Relaxed structures: amorphous SiO2/HfO2 with an oxide layer of 75% Tc and 25% In

Each slab has the added oxide between SiO2 below and HfO2 above. Learned potentials melted, quenched and relaxed it. DFT then relaxed only its middle, for up to 12 steps.

A slab (Hf24In2O120Si24Tc6), relaxed in r2SCAN:
176
Lattice="10.5 0 0 0 10.5 0 0 0 32" pbc="T T F"
O 3.696 0.195 5.475
O 1.957 2.213 5.513
O 0.95 10.071 5.562
O 6.264 9.827 5.675
O 7.103 7.134 5.848
Si 2.177 0.62 5.935
O 6.562 4.452 5.943
O 9.173 5.46 5.939
O 8.821 9.131 5.858
O 1.336 4.87 6.029
O 0.394 7.495 6.19
Si 5.102 0.3 6.331
O 3.919 3.954 6.287
Si 7.304 8.705 6.303
Si 10.387 9.056 6.346
Si 2.313 3.588 6.379
Si 7.601 5.665 6.385
O 5.554 1.892 6.451
Si 0.138 5.901 6.54
Si 5.445 3.518 6.745
O 2.238 0.575 7.543
O 4.855 10.169 7.816
O 2.057 3.175 7.926
O 6.982 8.707 7.916
O 10.259 9.547 7.888
O 7.612 5.646 8.008
O 0.058 5.784 8.154
O 5.776 3.847 8.335
Si 1.889 1.726 8.611
O 4.657 7.613 8.721
Si 5.565 8.991 8.681
O 0.335 1.472 9.007
Si 6.919 4.729 9.139
O 1.993 7.125 9.228
Si 10.296 10.442 9.217
Si 0.751 6.113 9.568
O 3.026 1.512 9.693
O 8.011 3.723 9.823
Si 3.534 7.065 9.753
O 8.88 0.006 10.009
O 3.812 5.499 10.077
O 5.777 9.518 10.188
O 1.368 4.78 10.308
O 6.384 5.686 10.33
O 0.902 9.825 10.277
O 10.168 6.728 10.619
Si 2.796 4.712 11.064
O 3.603 7.891 11.132
Si 3.336 1.711 11.248
Si 8.386 3.528 11.403
O 4.838 1.161 11.495
O 3.36 3.289 11.507
Si 8.706 0.43 11.581
Si 5.689 10.277 11.614
O 8.764 2.025 11.73
Si 1.088 10.244 11.842
O 9.587 4.505 11.872
Si 6.677 5.586 11.928
O 2.042 1.067 12
Si 9.555 6.131 12.02
O 7.237 10.457 12.101
O 7.074 4.037 12.236
O 7.971 6.535 12.218
O 10.044 10.4 12.388
O 2.755 5.492 12.481
Si 3.463 8.555 12.597
O 1.959 9.162 12.679
O 4.8 9.464 12.703
O 5.401 5.972 12.813
O 10.416 6.667 13.252
Si 3.933 5.975 13.474
O 3.55 7.495 13.823
O 3.521 2.198 14.45
O 1.333 3.845 14.526
O 3.888 5.053 14.813
Tc 2.853 3.555 15.182
In 0.026 6.946 15.182
O 3.284 9.695 15.392
O 0.636 8.877 15.613
O 1.393 1.069 15.84
Tc 1.861 9.998 16.207
O 5.454 3.106 16.338
O 8.761 7.032 16.272
O 1.225 6.064 16.595
O 2.721 3.381 16.852
O 10.165 2.942 16.996
O 4.334 0.744 17.536
O 7.042 1.295 17.602
Tc 5.535 2.024 17.629
O 6.41 6.299 17.601
O 9.95 0.332 17.78
Tc 8.048 6.534 17.821
O 2.147 9.757 17.915
O 3.597 6.077 18.124
Tc 1.926 6.043 18.242
Tc 10.118 1.921 18.326
O 8.739 5.089 18.306
O 1.438 4.684 19.08
O 1.383 7.418 19.144
O 8.344 7.706 19.087
O 1.139 2.056 19.202
O 5.219 2.801 19.151
O 8.736 2.386 19.283
In 3.779 10.082 19.281
O 5.244 8.718 19.57
O 3.482 1.005 20.837
O 2.963 8.962 20.957
O 6.676 1.212 21.097
O 3.189 3.559 21.115
O 10.182 3.645 21.127
O 6.743 3.775 21.08
O 3.165 6.419 21.086
O 10.194 6.365 21.081
O 6.672 6.707 21.114
O 10.22 8.869 21.057
O 10.165 1.159 21.215
Hf 8.586 7.595 21.236
Hf 4.812 7.666 21.175
Hf 1.389 2.546 21.335
Hf 5.009 2.586 21.333
Hf 8.423 2.541 21.42
Hf 1.382 7.715 21.414
O 8.166 9.234 22.371
O 5.026 9.233 22.477
Hf 10.191 5.046 22.627
Hf 3.204 5.05 22.602
Hf 6.68 5.184 22.582
Hf 3.159 10.348 22.566
Hf 10.112 10.273 22.554
Hf 6.62 0.001 22.651
O 4.977 3.987 22.831
O 1.608 1.268 22.943
O 1.439 3.966 22.854
O 8.423 3.989 22.898
O 1.418 9.22 22.873
O 4.878 1.279 23.045
O 4.92 6.489 23.046
O 8.472 6.532 23.015
O 8.4 1.226 23.081
O 1.426 6.495 23.056
O 3.181 0.106 24.715
O 6.685 0.106 24.715
O 10.184 0.105 24.716
O 3.188 5.356 24.715
O 6.69 5.356 24.711
O 10.185 5.355 24.714
O 3.189 2.633 24.915
O 6.691 2.634 24.912
O 10.188 2.634 24.913
O 3.188 7.885 24.909
O 6.687 7.884 24.906
O 10.188 7.883 24.909
Hf 1.437 1.522 25.201
Hf 4.941 1.523 25.199
Hf 8.438 1.521 25.201
Hf 1.438 6.772 25.196
Hf 4.937 6.772 25.195
Hf 8.438 6.772 25.194
Hf 3.189 4.107 26.301
Hf 6.691 4.111 26.299
Hf 10.188 4.107 26.301
Hf 3.187 9.359 26.299
Hf 6.686 9.356 26.298
Hf 10.186 9.358 26.299
O 1.435 0.153 26.673
O 4.935 0.154 26.671
O 8.436 0.154 26.676
O 1.438 2.961 26.729
O 4.942 2.964 26.726
O 8.439 2.965 26.726
O 1.439 5.403 26.669
O 4.941 5.404 26.668
O 8.438 5.407 26.672
O 1.437 8.212 26.721
O 4.938 8.212 26.722
O 8.435 8.213 26.718

A slab (Hf24In2O120Si24Tc6), relaxed in r2SCAN:
176
Lattice="10.5 0 0 0 10.5 0 0 0 32" pbc="T T F"
O 8.274 3.358 5.404
O 6.327 1.685 5.486
O 5.627 4.313 5.72
O 10.084 5.055 5.814
O 4.597 10.316 5.846
O 1.891 0.118 5.945
Si 6.782 3.162 5.976
O 0.167 2.249 6.119
O 9.786 10.264 6.245
Si 9.652 3.538 6.26
O 1.067 7.062 6.266
O 9.02 7.674 6.286
O 7.184 9.766 6.348
Si 5.993 0.391 6.414
O 3.271 8.268 6.486
Si 0.534 0.724 6.648
O 3.303 5.57 6.561
Si 10.114 6.482 6.624
Si 3.222 9.884 6.566
Si 8.67 9.215 6.776
Si 4.653 4.762 6.985
Si 2.508 6.942 6.978
O 6.888 3.154 7.604
O 4.352 3.371 7.822
O 9.363 3.619 7.844
O 5.704 0.952 7.937
O 5.41 5.811 7.951
O 3.261 10.345 8.118
O 9.987 6.098 8.216
O 0.81 0.624 8.278
Si 5.638 2.513 8.411
O 8.748 9.251 8.398
O 2.224 7.022 8.57
Si 9.175 4.836 8.882
O 6.569 7.898 8.896
O 7.698 5.417 9.146
Si 2.168 0.381 9.167
Si 6.348 6.304 9.151
Si 7.644 8.973 9.57
O 2.617 1.79 9.866
O 5.841 2.319 9.979
Si 1.961 6.589 10.072
O 1.721 4.986 10.215
O 7.096 10.383 10.218
O 9.719 4.255 10.281
O 2.146 9.802 10.399
O 5.732 6.05 10.622
Si 5.96 0.902 10.815
O 8.327 8.193 10.824
O 4.635 10.48 10.791
O 3.263 7.011 10.912
O 0.7 7.262 10.868
Si 0.564 4.322 11.165
Si 2.597 2.255 11.443
Si 3.265 10.102 11.57
O 1.149 2.924 11.689
O 3.876 3.142 11.858
Si 5.916 5.825 12.215
O 6.067 1.56 12.31
O 2.717 0.908 12.355
Si 0.51 6.827 12.439
Si 8.245 7.858 12.394
O 0.225 5.235 12.458
Si 3.366 7.335 12.492
O 6.078 4.271 12.579
O 3.583 8.931 12.616
O 7.258 6.626 12.687
Si 5.207 2.908 12.827
O 4.643 6.494 13.013
O 9.716 7.604 13.014
O 7.623 9.199 13.144
O 1.93 7.041 13.211
O 0.737 10.249 13.935
O 8.388 1.277 14.225
O 4.822 2.753 14.347
Tc 7.719 10.304 14.6
O 1.296 2.356 14.788
Tc 1.53 0.709 15.082
O 3.252 0.307 15.214
O 6.143 0.016 15.261
O 8.668 9.589 15.764
In 4.758 1.614 16.017
O 1.501 7.755 16.312
O 9.101 4.119 16.404
O 0.823 0.324 16.594
O 6.344 2.418 17.086
O 3.358 1.94 17.61
Tc 1.452 8.532 17.79
O 9.863 2.107 17.949
Tc 9.661 3.887 17.941
O 0.963 4.166 17.962
O 2.741 9.69 18.01
O 10.378 9.086 18.189
O 5.305 0.114 18.291
O 3.798 5.122 18.348
O 7.83 7.944 18.527
Hf 2.623 3.343 18.745
O 9.222 5.427 18.708
Hf 6.608 1.892 18.856
O 4.87 7.771 18.875
O 6.468 5.565 19.035
O 1.832 7.351 19.038
O 7.912 0.283 19.068
Hf 6.579 9.282 19.229
In 10.004 0.539 19.32
O 8.214 3.253 19.254
Tc 4.88 6.096 19.306
Hf 3.622 0.499 19.433
O 1.637 1.633 19.52
O 4.765 2.425 19.703
Hf 8.323 6.837 20.057
O 2.571 3.879 20.728
O 2.887 9.448 20.738
O 5.653 0.02 20.765
O 10.205 3.841 20.786
O 10.041 7.114 20.828
O 0.093 9.671 20.77
O 4.552 5.859 20.954
O 6.946 8.192 20.961
O 7.07 2.353 21.148
Hf 1.321 7.963 21.107
O 7.819 5.09 21.223
Tc 8.553 3.514 21.281
O 3.253 1.399 21.42
O 9.767 1.506 21.35
Hf 1.257 2.358 21.521
Hf 5.122 2.191 21.789
O 2.26 6.567 22.07
Hf 6.329 9.609 22.514
Hf 2.957 4.853 22.564
Hf 10.121 10.307 22.62
Hf 3.128 10.242 22.665
O 1.345 0.922 22.907
O 4.658 3.703 22.921
O 8.583 3.342 22.979
O 1.452 3.656 23.043
O 4.668 8.715 23.045
O 1.26 8.919 22.967
O 8.324 9.406 22.97
O 5.017 0.738 23.081
O 3.058 4.824 24.727
O 6.56 4.828 24.728
O 10.051 4.829 24.729
O 3.058 10.073 24.722
O 6.559 10.076 24.723
O 10.05 10.077 24.723
O 3.062 2.298 24.917
O 6.563 2.3 24.923
O 10.061 2.301 24.921
O 3.061 7.547 24.919
O 6.561 7.549 24.924
O 10.06 7.55 24.921
Hf 1.312 3.413 25.209
Hf 4.812 3.413 25.209
Hf 8.311 3.418 25.212
Hf 1.311 8.661 25.205
Hf 4.813 8.662 25.206
Hf 8.31 8.667 25.209
Hf 3.062 0.826 26.305
Hf 6.562 0.827 26.309
Hf 10.06 0.828 26.307
Hf 3.061 6.076 26.309
Hf 6.562 6.077 26.313
Hf 10.06 6.078 26.312
O 1.313 1.973 26.734
O 4.811 1.972 26.735
O 8.312 1.975 26.735
O 1.31 4.782 26.68
O 4.811 4.782 26.682
O 8.309 4.784 26.69
O 1.312 7.224 26.735
O 4.811 7.224 26.736
O 8.312 7.226 26.737
O 1.309 10.032 26.675
O 4.81 10.031 26.677
O 8.309 10.033 26.685

A slab (Hf24In2O120Si24Tc6), relaxed in r2SCAN:
176
Lattice="10.5 0 0 0 10.5 0 0 0 32" pbc="T T F"
O 10.432 10.447 5.228
O 2.629 0.649 5.329
O 0.204 5.222 5.326
O 2.8 4.302 5.446
O 7.85 9.579 5.351
O 0.784 2.546 5.506
O 8.093 5.905 5.517
O 5.471 4.987 5.558
O 6.049 7.687 5.71
O 9.876 7.841 5.68
O 5.212 10.276 5.725
Si 1.084 0.961 5.81
Si 1.238 4.073 5.907
Si 9.383 9.387 5.921
O 4.524 2.376 6.041
Si 6.55 6.152 6.024
Si 9.622 6.257 6.027
Si 4.257 4.004 6.141
Si 6.425 9.243 6.109
Si 4.026 0.804 6.197
O 1.032 0.646 7.397
O 1.184 4.244 7.519
O 9.28 9.691 7.526
O 6.723 6.075 7.619
O 9.85 6.064 7.645
O 3.598 0.367 7.731
O 4.113 4.438 7.698
O 6.734 9.429 7.711
Si 2.177 0.593 8.52
Si 0.467 5.274 8.539
Si 8.024 10.09 8.475
O 7.815 1.216 8.565
O 5.628 2.714 8.845
O 2.196 2.081 9.118
Si 4.725 4.03 9.125
Si 6.388 6.413 9.122
O 1.535 6.297 9.238
O 5.328 7.622 9.341
Si 6.922 2.1 9.591
O 1.785 10.086 9.734
O 10.368 4.394 9.769
O 5.678 5.128 9.778
O 7.716 6.658 10.004
O 8.251 9.533 9.979
O 3.564 3.908 10.241
O 7.758 3.275 10.344
Si 2.701 2.59 10.549
O 6.368 1.101 10.726
Si 1.876 6.638 10.8
Si 4.764 7.79 10.859
O 3.46 6.848 11.059
O 4.455 9.355 11.065
O 3.689 1.497 11.162
O 1.19 8.022 11.227
Si 1.291 9.619 11.232
Si 0.368 4.142 11.305
O 1.422 2.918 11.461
Si 8.733 9.474 11.538
Si 7.477 6.777 11.616
O 10.265 10.045 11.61
O 1.179 5.494 11.731
Si 3.942 0.114 11.937
Si 7.984 3.717 11.905
O 5.958 7.33 11.872
O 8.541 7.931 12.082
O 9.587 3.723 12.193
O 7.559 5.265 12.229
Si 6.646 1.041 12.319
O 2.401 10.156 12.331
O 7.821 10.434 12.491
O 7.183 2.545 12.762
O 5.204 0.513 12.944
O 2.982 2.155 14.418
O 1.324 4.463 14.628
O 9.56 5.939 14.741
O 2.271 10.106 15.237
O 1.484 7.194 15.394
Tc 0.555 5.695 15.453
O 8.414 0.675 15.649
Tc 2.665 1.215 15.764
O 3.779 5.469 16.26
O 6.263 4.371 16.375
O 1.383 1.876 16.713
O 8.944 3.119 16.656
O 4.04 1.127 16.799
In 2.084 8.593 16.8
Tc 8.285 1.534 17.082
O 0.328 5.264 17.137
O 9.804 8.266 17.097
Tc 4.972 4.903 17.302
O 3.958 8.309 17.37
O 6.611 1.422 17.46
O 8.324 5.996 17.744
O 7.069 8.499 17.809
Tc 8.558 7.673 18.068
O 1.379 9.897 18.11
O 9.36 0.695 18.184
O 4.339 3.553 18.225
O 5.545 6.165 18.378
Hf 9.486 4.18 18.482
O 2.805 6.166 18.843
Hf 0.973 1.123 18.891
In 4.763 1.54 18.877
O 0.43 3.053 18.901
Hf 5.071 8.322 18.932
O 8.068 2.897 18.996
O 5.265 10.157 19.414
O 8.988 7.694 19.744
O 2.778 1.398 19.852
O 9.028 4.879 20.399
Tc 2.411 6.32 20.467
O 1.248 7.692 20.488
O 5.67 2.379 20.554
O 1.261 4.971 20.553
O 3.835 7.887 20.586
O 6.428 7.883 20.583
O 0.439 0.855 20.808
Hf 7.643 3.122 20.907
O 6.476 4.835 21.09
Hf 7.649 6.458 21.249
O 7.774 1.141 21.498
O 3.684 5.519 21.456
Hf 2.432 1.098 21.843
O 4.074 10.333 22.049
Hf 5.147 8.443 22.109
Hf 5.695 1.166 22.236
O 9.265 3.023 22.198
Hf 10.472 4.618 22.168
O 9.223 9.41 22.204
Hf 9.605 0.863 22.263
O 9.367 6.468 22.339
Hf 0.175 8.131 22.251
O 3.904 2.462 22.425
Hf 4.985 4.14 22.368
O 1.308 2.724 22.681
O 1.353 6.344 22.68
O 6.494 9.828 22.725
O 1.344 9.879 22.729
O 6.484 2.931 22.93
O 6.575 6.746 22.903
O 5.04 8.265 24.141
O 5.128 4.898 24.242
O 10.35 0.975 24.304
O 0.027 4.611 24.277
O 0.028 8.069 24.374
O 2.509 8.103 24.427
O 5.32 1.138 24.484
O 2.586 4.641 24.486
O 2.526 0.985 24.573
Hf 1.686 2.849 24.714
Hf 1.479 6.304 24.733
Hf 6.512 9.798 24.72
O 7.781 4.342 24.776
Hf 1.397 9.8 24.797
Hf 6.722 6.168 24.904
O 7.757 8.194 24.947
O 7.831 0.71 25.372
Hf 3.996 8.076 25.841
Hf 6.633 2.647 25.862
Hf 9.36 4.527 25.96
Hf 4.115 4.777 25.995
Hf 9.418 7.869 25.998
Hf 4.048 0.89 26.094
Hf 9.593 1.19 26.093
O 0.356 2.853 26.24
O 3.272 2.854 26.165
O 0.166 6.279 26.302
O 2.852 6.394 26.331
O 5.344 6.606 26.278
O 5.291 9.613 26.29
O 8.226 6.219 26.421
O 2.741 9.736 26.403
O 10.264 9.764 26.446
O 8.443 2.799 26.802
O 5.804 4.133 26.782
O 5.573 1.58 27.102

A slab (Hf24In2O120Si24Tc6), relaxed in r2SCAN:
176
Lattice="10.5 0 0 0 10.5 0 0 0 32" pbc="T T F"
O 8.019 7.15 5.418
O 6.321 9.27 5.524
O 5.318 6.712 5.67
O 4.869 4.063 5.811
O 8.17 0.663 5.873
O 5.598 1.404 6.045
Si 6.573 7.713 5.996
O 0.346 6.641 6.065
O 3.066 2.214 6.223
Si 6.651 0.181 6.31
O 2.818 5.676 6.317
Si 4.449 5.534 6.411
O 0.367 1.914 6.462
Si 4.62 2.615 6.543
Si 9.285 6.987 6.457
O 8.524 3.012 6.643
Si 9.27 1.555 6.739
O 1.88 10.378 6.789
Si 1.857 1.486 7.021
Si 1.638 6.504 7.067
O 9.398 8.479 7.109
O 8.886 5.684 7.339
O 2.342 7.92 7.387
O 6.735 7.722 7.616
Si 8.494 4.187 7.755
O 6.513 10.289 7.908
O 4.791 5.529 8.006
Si 1.972 9.331 8.022
O 9.37 0.597 8.062
O 4.869 2.918 8.145
Si 9.541 9.507 8.365
O 7.057 4.287 8.456
O 1.124 5.967 8.534
O 2.27 1.735 8.608
Si 6.81 8.898 8.726
O 9.59 3.572 8.783
Si 5.484 4.293 8.8
O 0.569 9.319 8.858
O 3.149 9.835 9.014
O 8.33 9.011 9.338
Si 2.852 0.709 9.844
O 5.718 8.895 9.888
Si 1.138 5.896 10.131
Si 9.503 3.957 10.389
O 5.435 4.465 10.4
O 10.18 5.41 10.583
O 4.281 0.611 10.727
O 1.606 0.775 10.865
O 2.301 4.958 10.865
O 8.011 4.234 11.004
O 1.594 7.202 11.043
O 10.319 2.807 11.113
Si 5.443 9.978 11.091
O 6.844 0.247 11.424
Si 6.619 4.926 11.426
O 9.535 0.405 11.657
Si 0.352 1.39 11.707
O 6.56 6.521 11.724
Si 2.553 6.192 11.941
O 4.051 6.607 12.148
O 5.19 8.931 12.321
Si 8.117 0.274 12.438
Si 5.416 7.346 12.628
O 6.218 4.224 12.868
O 0.865 1.67 13.176
O 8.127 9.388 13.348
O 7.886 1.576 13.407
O 4.882 1.825 13.423
O 1.903 5.856 13.402
Tc 5.483 3.195 14.135
O 5.632 7.038 14.168
O 9.896 5.567 14.694
O 9.979 0.011 14.792
O 4.218 4.033 14.796
Si 8.052 1.814 15.035
Tc 1.039 5.421 14.958
Hf 0.719 1.731 15.137
O 2.829 1.493 15.157
Tc 8.65 9.368 15.172
O 9.382 2.571 15.414
O 6.716 2.81 15.365
O 1.379 3.791 15.413
O 3.066 9.216 15.431
O 9.658 8.126 15.634
O 7.128 8.447 15.611
O 7.681 0.412 15.747
Si 6.228 7.017 15.713
O 7.261 5.792 15.842
O 1.467 6.447 16.197
Tc 3.263 0.141 16.299
O 4.911 0.459 16.372
O 1.161 0.608 16.678
O 5.113 7.112 16.822
O 4.54 4.66 17.524
In 8.253 5.487 17.622
O 9.356 10.22 17.813
O 7.404 1.826 17.982
O 9.72 4.184 17.973
O 2.956 10.275 18.043
O 8.765 7.345 18.409
O 3.081 6.756 18.486
Tc 4.632 5.974 18.574
Hf 0.762 0.266 18.667
O 6.981 9.683 18.666
O 6.542 5.982 18.826
Tc 8.066 0.564 18.855
O 1.063 8.7 19.024
O 1.709 2.162 19.127
O 9.773 1.506 19.327
O 5.076 7.846 19.413
Hf 0.006 3.442 19.629
In 3.218 8.776 19.579
Hf 7.096 7.851 19.784
Hf 10.18 7.5 19.875
O 0.498 5.586 20.04
O 4.439 5.239 20.2
O 4.162 0.325 20.431
O 8.879 9.043 20.492
O 7.688 0.926 20.551
O 1.38 0.15 20.659
Hf 2.715 1.769 20.925
O 8.93 3.639 20.867
O 8.297 6.542 20.861
O 1.394 3.484 21.361
O 6.448 8.796 21.547
O 4.223 2.856 21.666
O 0.68 7.669 21.695
O 3.188 8.636 21.712
Hf 1.161 5.402 21.945
Hf 8.238 4.987 22.041
Hf 4.759 9.938 22.102
Hf 8.087 10.076 22.105
Hf 4.561 4.646 22.186
Hf 1.305 9.493 22.277
O 6.345 5.404 22.614
O 9.964 0.065 22.681
O 2.868 0.539 22.72
O 2.982 5.748 22.678
O 6.397 0.544 22.76
O 9.921 5.623 22.808
O 1.163 9.724 24.347
O 4.673 9.725 24.348
O 8.167 9.726 24.348
O 1.168 4.472 24.352
O 4.663 4.474 24.355
O 8.172 4.476 24.355
O 1.172 1.752 24.536
O 4.666 1.753 24.541
O 8.169 1.752 24.541
O 1.169 6.998 24.545
O 4.668 7 24.543
O 8.166 7.001 24.543
Hf 2.918 0.634 24.826
Hf 6.417 0.635 24.829
Hf 9.919 0.633 24.828
Hf 2.918 5.881 24.838
Hf 6.417 5.884 24.835
Hf 9.917 5.882 24.838
Hf 1.17 3.216 25.934
Hf 4.667 3.217 25.936
Hf 8.171 3.217 25.934
Hf 1.168 8.468 25.932
Hf 4.669 8.469 25.932
Hf 8.168 8.472 25.933
O 2.913 4.508 26.311
O 6.418 4.511 26.306
O 9.922 4.51 26.312
O 2.915 9.758 26.294
O 6.42 9.764 26.304
O 9.917 9.762 26.303
O 2.917 2.064 26.361
O 6.417 2.07 26.357
O 9.921 2.067 26.354
O 2.92 7.318 26.364
O 6.416 7.321 26.361
O 9.916 7.32 26.36

A slab (Hf24In2O120Si24Tc6), relaxed in r2SCAN:
176
Lattice="10.5 0 0 0 10.5 0 0 0 32" pbc="T T F"
O 5.676 0.878 5.461
O 5.989 3.707 5.593
O 4.788 8.552 5.677
O 7.83 5.786 5.869
O 5.156 6.067 6.224
Si 5.959 2.256 6.343
O -0.001 6.681 6.316
Si 5.198 10.013 6.28
Si 6.423 5.077 6.369
O 2.629 6.923 6.356
Si 4.192 7.309 6.583
O 2.158 2.069 6.737
O 1.403 4.589 6.733
Si 8.938 6.659 6.723
O 8.448 8.192 6.716
O 3.774 10.405 6.949
O 8.978 0.225 6.951
O 7.445 2.252 6.966
Si 1.363 6.176 7.056
O 10.113 2.678 7.259
O 6.44 9.789 7.301
O 4.737 2.256 7.443
Si 1.163 3.161 7.419
Si 3.377 1.341 7.533
Si 8.029 9.513 7.509
Si 8.837 1.728 7.564
O 6.666 4.734 7.963
O 8.926 6.031 8.234
O 4.245 7.67 8.181
O 1.363 6.406 8.684
O 6.693 7.176 8.804
Si 7.486 5.762 8.917
O 2.813 1.052 9.03
O 1.645 3.34 8.975
O 8.263 9.516 9.12
O 8.643 1.626 9.171
Si 5.213 7.354 9.421
Si 1.908 2.039 9.877
O 0.119 8.385 9.919
O 0.52 1.277 10
Si 0.812 6.921 10.121
O 4.546 6.091 10.234
Si 9.158 8.986 10.329
Si 9.503 1.292 10.542
O 7.733 5.321 10.451
O 5.308 8.532 10.558
O 10.24 5.988 10.964
O 2.139 7.014 11.034
O 2.78 2.491 11.143
O 8.392 7.796 11.073
O 9.217 10.336 11.198
Si 8.687 6.243 11.42
Si 3.513 6.303 11.494
O 9.524 2.236 11.892
O 3.198 4.899 12.213
Si 5.185 8.544 12.2
O 1.132 0.71 12.515
Si 2.68 3.419 12.475
O 4.208 7.286 12.568
O 4.606 9.941 12.732
Si 0.234 1.975 12.981
O 1.139 3.35 12.969
O 8.174 6.126 12.96
O 6.583 8.279 12.959
In 3.016 0.496 13.121
O 7.258 1.037 13.532
O 3.631 2.568 13.487
Si 7.652 7.439 13.827
O 8.992 8.319 14.122
O 10.364 1.661 14.548
O 0.305 5.457 14.543
O 0.491 9.566 15.015
O 2.343 0.861 15.139
Tc 6.851 1.014 15.154
O 2.367 7.137 15.337
O 7.051 7.174 15.307
Si 0.748 0.599 15.44
O 5.483 2.068 15.472
O 2.596 4.447 15.545
Si 9.826 8.558 15.479
In 3.508 2.63 15.607
Tc 1.443 5.79 15.729
O 6.507 9.881 15.661
O 8.153 1.583 16.036
O 10.408 7.283 16.273
O 8.899 9.207 16.699
O 0.382 0.649 17.031
Hf 6.905 8.186 17.006
O 7.187 4.266 17.295
O 2.838 1.812 17.445
O 5.465 6.505 17.402
O 4.511 3.916 17.508
O 1.011 5.516 17.456
O 4.958 9.062 17.623
O 0.319 3.082 17.912
Tc 5.81 4.908 17.986
O 8.019 6.909 17.982
O 5.813 1.141 18.099
Hf 9.906 6.611 18.293
O 2.729 7.812 18.377
Tc 1.483 2.05 18.495
Hf 9.639 10.165 18.499
O 8.537 1.47 18.684
O 7.526 9.673 18.757
Tc 3.951 8.756 19.033
Tc 6.972 0.926 19.279
O 10.208 8.321 19.333
O 0.897 0.644 19.379
O 3.485 10.35 19.596
O 5.938 4.911 19.738
O 2.307 2.912 19.766
O 9.76 5.468 19.838
O 5.293 8.003 19.906
O 6.616 2.334 20.332
O 9.491 10.339 20.626
O 3.141 5.11 20.947
O 2.884 8.337 20.917
O 6.418 10.485 20.879
O 9.962 2.91 20.981
O 7.431 6.869 21.245
Hf 9.978 8.434 21.472
Hf 9.94 4.764 21.639
O 4.148 1.477 21.692
Hf 2.919 3.179 21.706
Hf 6.301 8.455 21.716
Hf 6.287 5.356 21.783
O 0.622 6.77 21.837
Hf 2.902 10.343 21.752
Hf 10.005 1.245 21.955
O 1.621 1.498 21.972
Hf 2.772 6.636 21.983
O 4.943 6.826 22.234
Hf 6.214 1.664 22.251
O 0.957 9.485 22.345
O 4.941 3.746 22.392
O 8.032 4.412 22.362
O 8.214 8.968 22.424
O 8.117 1.62 22.54
O 1.245 4.138 22.461
O 4.648 9.482 22.474
O 2.896 0.212 24.004
O 6.396 0.215 24.005
O 9.889 0.216 24.006
O 2.897 5.462 24.003
O 6.395 5.465 24.003
O 9.888 5.465 24.004
O 2.901 2.936 24.196
O 6.401 2.938 24.201
O 9.9 2.94 24.201
O 2.902 8.186 24.197
O 6.402 8.189 24.201
O 9.899 8.19 24.201
Hf 1.151 4.052 24.488
Hf 4.651 4.053 24.488
Hf 8.149 4.056 24.491
Hf 1.151 9.302 24.488
Hf 4.652 9.303 24.489
Hf 8.149 9.306 24.492
Hf 2.901 1.466 25.588
Hf 6.401 1.468 25.591
Hf 9.9 1.469 25.59
Hf 2.901 6.716 25.586
Hf 6.401 6.716 25.59
Hf 9.9 6.719 25.589
O 1.147 0.173 25.958
O 4.651 0.173 25.96
O 8.146 0.176 25.965
O 1.153 2.614 26.014
O 4.649 2.615 26.015
O 8.152 2.618 26.016
O 1.147 5.423 25.956
O 4.65 5.422 25.959
O 8.146 5.425 25.963
O 1.153 7.864 26.014
O 4.65 7.864 26.015
O 8.152 7.867 26.017
